Relaxed structures from a DFT study of perovskite BaTiO3; (110) film at 0% biaxial strain

They can include metastable forms, forms that only their symmetry keeps from distorting, and reference structures, such as a clean host or a free molecule. Many lattices were held, and may come from another functional. Learned potentials proposed many of the starting structures, and made any amorphous part.

A crystal, started in the perovskite structure (BaTiO3), relaxed in PBEsol while clamped as a (110) film:
{"group": "Cm", "cell": {"a": 5.649, "b": 5.643, "c": 3.99, "beta": 90.19}, "sites": [["Ba", "2a", 0.4984, 0.5, 0.0209], ["O", "2a", 0.0106, 0.5, 0.0025], ["O", "4b", 0.2638, 0.2466, 0.509], ["Ti", "2a", 0.487, 0, 0.5321]]}

A crystal, started in the perovskite structure (BaTiO3), relaxed in r2SCAN+rVV10 while clamped as a (110) film:
{"group": "Cm", "cell": {"a": 5.672, "b": 5.665, "c": 4.006, "beta": 90.22}, "sites": [["Ba", "2a", 0.4986, 0.5, 0.0207], ["O", "2a", 0.0103, 0.5, 0.0012], ["O", "4b", 0.2644, 0.2458, 0.5093], ["Ti", "2a", 0.486, 0, 0.533]]}

A crystal, started in the perovskite structure (BaTiO3), relaxed in LDA while clamped as a (110) film:
{"group": "Cm", "cell": {"a": 5.586, "b": 5.583, "c": 3.948, "beta": 90.09}, "sites": [["Ba", "2a", 0, 0, 0.0193], ["O", "2a", 0.0094, 0.5, 0.0059], ["O", "4b", 0.2615, 0.2478, 0.5101], ["Ti", "2a", 0.4912, 0, 0.528]]}
